Relaxed point defects in Ta3W (Immm)

Each is one defect in a periodic cell, named by the atoms that it adds and removes. Nearby atoms may have rearranged, and its site needn't be the most stable one. Unless it was free, the lattice is the bulk crystal's, which may come from another functional.

Zr in place of one Ta atom (Ta35W12Zr), relaxed in r2SCAN:
48
Lattice="-9.7727 0 0 -3.2576 -9.2449 0 0 -4.6225 9.2633" pbc="T T T"
Ta -6.531 -9.243 0.001
W -11.381 -6.899 -0.001
W -4.906 -6.897 0.001
Ta -9.772 -4.632 -0.001
Ta -6.515 -4.622 0
Ta -3.259 -4.613 0.001
W -4.886 -2.311 0.002
W -1.649 -2.346 0.001
Zr 0 0 0
Ta -9.772 -6.936 2.232
Ta -6.516 -6.932 2.235
Ta -3.258 -6.926 2.239
Ta -9.773 -2.319 2.235
Ta -6.515 -2.312 2.234
Ta -3.258 -2.31 2.237
Ta -11.384 -9.246 2.432
Ta -8.144 -9.244 2.402
Ta -4.904 -9.244 2.433
Ta -8.144 -4.627 2.402
Ta -4.887 -4.617 2.407
Ta -1.628 -4.622 2.404
W -9.77 -9.244 4.633
W -6.517 -9.245 4.634
W -3.258 -9.245 4.64
Ta -8.144 -6.932 4.627
Ta -4.887 -6.935 4.636
Ta -1.629 -6.934 4.632
W -9.773 -4.622 4.623
W -6.513 -4.623 4.629
W -3.26 -4.623 4.631
Ta -8.144 -2.311 4.631
Ta -4.886 -2.311 4.632
Ta -1.629 -2.311 4.632
Ta -8.127 -4.624 6.83
Ta -1.646 -4.622 6.831
Ta -8.143 -9.251 6.856
Ta -11.402 -9.245 6.859
Ta -4.886 -9.24 6.862
Ta -4.886 -4.623 6.861
Ta -9.773 -11.557 7.027
Ta -6.515 -11.555 7.029
Ta -3.258 -11.548 7.028
Ta -9.772 -6.942 7.025
Ta -6.515 -6.936 7.028
Ta -3.258 -6.932 7.031
W -8.144 -11.556 9.262
W -8.124 -6.97 9.262
Ta -6.499 -4.624 9.262

Zr in place of one W atom (Ta36W11Zr), relaxed in r2SCAN:
48
Lattice="-9.7727 0 0 -3.2576 -9.2449 0 0 -4.6225 9.2633" pbc="T T T"
Ta -6.514 -9.242 0.002
Zr -11.401 -6.934 0
W -8.143 -6.935 0.001
W -4.888 -6.933 -0.001
Ta -9.72 -4.566 0
Ta -3.307 -4.564 0
W -4.886 -2.311 0
W -1.633 -2.308 0.001
Ta -6.465 -0.059 0
Ta -0.053 -0.056 0
Ta -6.516 -6.932 2.24
Ta -9.772 -2.312 2.235
Ta -6.518 -2.313 2.239
Ta -3.257 -2.309 2.24
Ta -9.71 -6.934 2.285
Ta -3.32 -6.935 2.281
Ta -11.403 -9.236 2.394
Ta -8.141 -9.248 2.406
Ta -4.89 -9.245 2.404
Ta -8.139 -4.62 2.403
Ta -4.891 -4.62 2.405
Ta -1.628 -4.633 2.392
Ta -11.401 -11.552 4.626
W -9.77 -9.243 4.634
W -6.515 -9.245 4.632
W -3.261 -9.247 4.63
Ta -8.138 -6.927 4.645
Ta -4.891 -6.934 4.64
Ta -1.629 -6.938 4.637
W -9.773 -4.622 4.632
W -6.514 -4.619 4.627
W -3.259 -4.626 4.637
Ta -4.881 -2.311 4.623
Ta -1.635 -2.318 4.618
Ta -11.4 -9.254 6.87
Ta -8.14 -9.245 6.859
Ta -4.89 -9.242 6.858
Ta -8.144 -4.612 6.871
Ta -4.882 -4.625 6.859
Ta -1.633 -4.625 6.86
Ta -9.71 -11.554 6.983
Ta -6.514 -11.558 7.023
Ta -3.321 -11.556 6.979
Ta -9.774 -6.933 7.028
Ta -6.516 -6.936 7.024
Ta -3.254 -6.932 7.024
Ta -6.516 -9.248 9.261
W -8.139 -6.936 9.262
